Relaxed crystal structures

Cd4ZnSe5 (I-4m2), relaxed in r2SCAN+rVV10:
{"group": "I-4m2", "cell": {"a": 4.232, "c": 30.267}, "sites": [["Cd", "4e", 0, 0, 0.1982], ["Cd", "4e", 0, 0, 0.4053], ["Zn", "2a", 0, 0, 0], ["Se", "2c", 0, 0.5, 0.25], ["Se", "4f", 0, 0.5, 0.0427], ["Se", "4f", 0, 0.5, 0.6465]]}
